Relaxed structures from a DFT study of these cases:
- Cu in place of one Al atom in the top plane of the Al/Sc-terminated Al3Sc(111) surface
- Cu in place of one Al atom 2.5 Å below the Al/Sc-terminated Al3Sc(111) surface
- Cu in place of one Al atom 4.9 Å below the Al/Sc-terminated Al3Sc(111) surface

They can include metastable forms, forms that only their symmetry keeps from distorting, and reference structures, such as a clean host or a free molecule. Many lattices were held, and may come from another functional. Learned potentials proposed many of the starting structures, and made any amorphous part.

A slab (53 Al, 1 Cu and 18 Sc atoms), relaxed in rev-vdW-DF2 with the first 24 atoms held:
72
Lattice="10.0212 0 0 -5.0106 8.6786 0 0 0 25.3" pbc="T T F"
Sc 3.34 0 5.5
Al 8.351 0 5.5
Al 0.835 1.446 5.5
Al 5.846 1.446 5.5
Sc -1.67 2.893 5.5
Al 3.34 2.893 5.5
Al 0.835 4.339 5.5
Al 5.846 4.339 5.5
Al -1.67 5.786 5.5
Sc 3.34 5.786 5.5
Al -4.176 7.232 5.5
Al 0.835 7.232 5.5
Al 1.67 0 7.862
Sc 6.681 0 7.862
Al -0.835 1.446 7.862
Al 4.176 1.446 7.862
Sc 1.67 2.893 7.862
Al 6.681 2.893 7.862
Al -0.835 4.339 7.862
Al 4.175 4.339 7.862
Sc -3.34 5.786 7.862
Al 1.67 5.786 7.862
Al -0.835 7.232 7.862
Al 4.175 7.232 7.862
Al 5.016 0.002 10.244
Sc 10.019 0.002 10.238
Al 7.517 1.448 10.24
Al 2.504 1.452 10.24
Al 0.007 2.893 10.241
Sc 5.014 2.892 10.238
Al -2.508 4.345 10.241
Al 2.507 4.34 10.237
Sc 0.002 5.789 10.239
Al 5.017 5.787 10.24
Al -2.505 7.233 10.237
Al 2.504 7.238 10.244
Sc 3.337 0.005 12.621
Al 8.349 0 12.612
Al 0.836 1.441 12.612
Al 5.847 1.445 12.612
Sc -1.666 2.899 12.619
Al 3.347 2.894 12.605
Al 0.843 4.34 12.598
Al 5.841 4.337 12.612
Al -1.673 5.793 12.598
Sc 3.347 5.785 12.621
Al -4.177 7.238 12.605
Al 0.832 7.226 12.623
Sc 1.679 2.9 14.943
Sc -3.338 5.797 14.943
Al 1.697 0.005 15.031
Sc 6.687 0.01 14.984
Al 4.16 1.435 15.02
Al -0.826 1.469 15.004
Al 6.697 2.912 15.004
Al -0.836 4.337 14.997
Al 4.167 4.365 15.032
Al 1.701 5.778 15.004
Al 4.174 7.213 15.02
Al -0.857 7.255 15.004
Cu 7.626 1.634 17.052
Sc 5.019 2.872 17.334
Sc -0.004 5.776 17.283
Sc 4.99 8.675 17.333
Al 2.513 7.16 17.411
Al -0.066 8.648 17.411
Al 2.494 1.429 17.504
Al -0.034 2.898 17.454
Al -2.483 4.312 17.454
Al 2.506 4.34 17.529
Al 5.002 5.767 17.504
Al -2.503 7.232 17.53

A slab (53 Al, 1 Cu and 18 Sc atoms), relaxed in rev-vdW-DF2 with the first 24 atoms held:
72
Lattice="10.0212 0 0 -5.0106 8.6786 0 0 0 25.3" pbc="T T F"
Sc 3.34 0 5.5
Al 8.351 0 5.5
Al 0.835 1.446 5.5
Al 5.846 1.446 5.5
Sc -1.67 2.893 5.5
Al 3.34 2.893 5.5
Al 0.835 4.339 5.5
Al 5.846 4.339 5.5
Al -1.67 5.786 5.5
Sc 3.34 5.786 5.5
Al -4.176 7.232 5.5
Al 0.835 7.232 5.5
Al 1.67 0 7.862
Sc 6.681 0 7.862
Al -0.835 1.446 7.862
Al 4.176 1.446 7.862
Sc 1.67 2.893 7.862
Al 6.681 2.893 7.862
Al -0.835 4.339 7.862
Al 4.175 4.339 7.862
Sc -3.34 5.786 7.862
Al 1.67 5.786 7.862
Al -0.835 7.232 7.862
Al 4.175 7.232 7.862
Sc 0.004 0.004 10.241
Al 5.013 0 10.24
Al 2.507 1.448 10.238
Al 7.514 1.442 10.229
Al 0.007 2.894 10.24
Sc 5.013 2.898 10.241
Al -2.508 4.345 10.24
Al 2.501 4.338 10.245
Sc -0.002 5.782 10.246
Al 5.012 5.788 10.239
Al -2.504 7.228 10.245
Al 2.504 7.234 10.24
Al 8.354 0.001 12.605
Al 5.845 1.449 12.605
Al 0.832 1.455 12.62
Al 3.341 2.896 12.605
Sc 8.345 2.883 12.583
Al 5.855 4.341 12.62
Sc 3.337 5.787 12.617
Al -4.174 7.235 12.606
Al 0.84 7.24 12.607
Sc -1.667 8.676 12.617
Al 0.803 4.346 12.657
Al -1.648 5.761 12.657
Sc 6.688 0.012 14.942
Al 1.701 0.001 15.002
Al 4.176 1.412 15.014
Al -0.849 1.538 15.005
Sc 1.691 2.884 14.962
Al 6.768 2.926 15.005
Cu -0.833 4.342 14.995
Al 4.161 4.366 15.002
Al 1.657 5.764 15.012
Sc 6.662 5.799 14.962
Al -0.847 7.209 15.012
Al 4.146 7.215 15.014
Sc 0 0.016 17.272
Sc 5.025 2.901 17.271
Sc 0.004 5.792 17.328
Al -0.035 2.924 17.405
Al -2.461 4.325 17.404
Al 5.001 0.009 17.491
Al 2.531 1.439 17.482
Al 7.521 1.454 17.528
Al 2.522 4.371 17.506
Al 4.991 5.805 17.481
Al 2.518 7.228 17.491
Al -2.487 7.262 17.507

A slab (53 Al, 1 Cu and 18 Sc atoms), relaxed in rev-vdW-DF2 with the first 24 atoms held:
72
Lattice="10.0212 0 0 -5.0106 8.6786 0 0 0 25.3" pbc="T T F"
Sc 3.34 0 5.5
Al 8.351 0 5.5
Al 0.835 1.446 5.5
Al 5.846 1.446 5.5
Sc -1.67 2.893 5.5
Al 3.34 2.893 5.5
Al 0.835 4.339 5.5
Al 5.846 4.339 5.5
Al -1.67 5.786 5.5
Sc 3.34 5.786 5.5
Al -4.176 7.232 5.5
Al 0.835 7.232 5.5
Al 1.67 0 7.862
Sc 6.681 0 7.862
Al -0.835 1.446 7.862
Al 4.176 1.446 7.862
Sc 1.67 2.893 7.862
Al 6.681 2.893 7.862
Al -0.835 4.339 7.862
Al 4.175 4.339 7.862
Sc -3.34 5.786 7.862
Al 1.67 5.786 7.862
Al -0.835 7.232 7.862
Al 4.175 7.232 7.862
Al 5.017 0.002 10.239
Al 2.504 1.453 10.239
Al 7.513 1.453 10.24
Al 0 2.895 10.233
Sc 5.005 2.883 10.209
Al 2.512 4.34 10.24
Sc -0.003 5.786 10.235
Al -2.503 7.237 10.23
Al 2.507 7.234 10.233
Sc -5.009 8.676 10.235
Al 7.48 4.345 10.284
Al 5.033 5.757 10.284
Sc 3.343 0.006 12.609
Al 8.356 0.002 12.596
Al 0.849 1.434 12.604
Al 5.845 1.522 12.594
Sc -1.644 2.883 12.607
Al 3.406 2.93 12.594
Al 0.834 4.345 12.596
Cu 5.859 4.362 12.592
Al -1.724 5.756 12.601
Sc 3.318 5.804 12.607
Al 0.817 7.238 12.603
Al 5.846 7.171 12.601
Sc 6.68 0.009 14.927
Sc 1.678 2.897 14.927
Al 6.687 2.923 14.94
Al 4.197 4.36 14.941
Al 1.695 0.004 14.997
Al 4.155 1.412 15.015
Al -0.852 1.479 15.005
Al -0.854 4.316 15.002
Sc -3.332 5.801 14.977
Al 1.706 5.788 15.005
Al 4.164 7.205 15.002
Al -0.845 7.256 14.997
Sc 0 0.001 17.278
Sc 5.015 2.9 17.259
Sc 0 5.786 17.278
Al 5.002 0.006 17.485
Al 2.516 1.442 17.486
Al 7.528 1.473 17.499
Al -0.01 2.894 17.486
Al -2.487 4.311 17.464
Al 2.522 4.363 17.499
Al 4.977 5.787 17.464
Al 2.512 7.224 17.487
Al -2.483 7.271 17.505
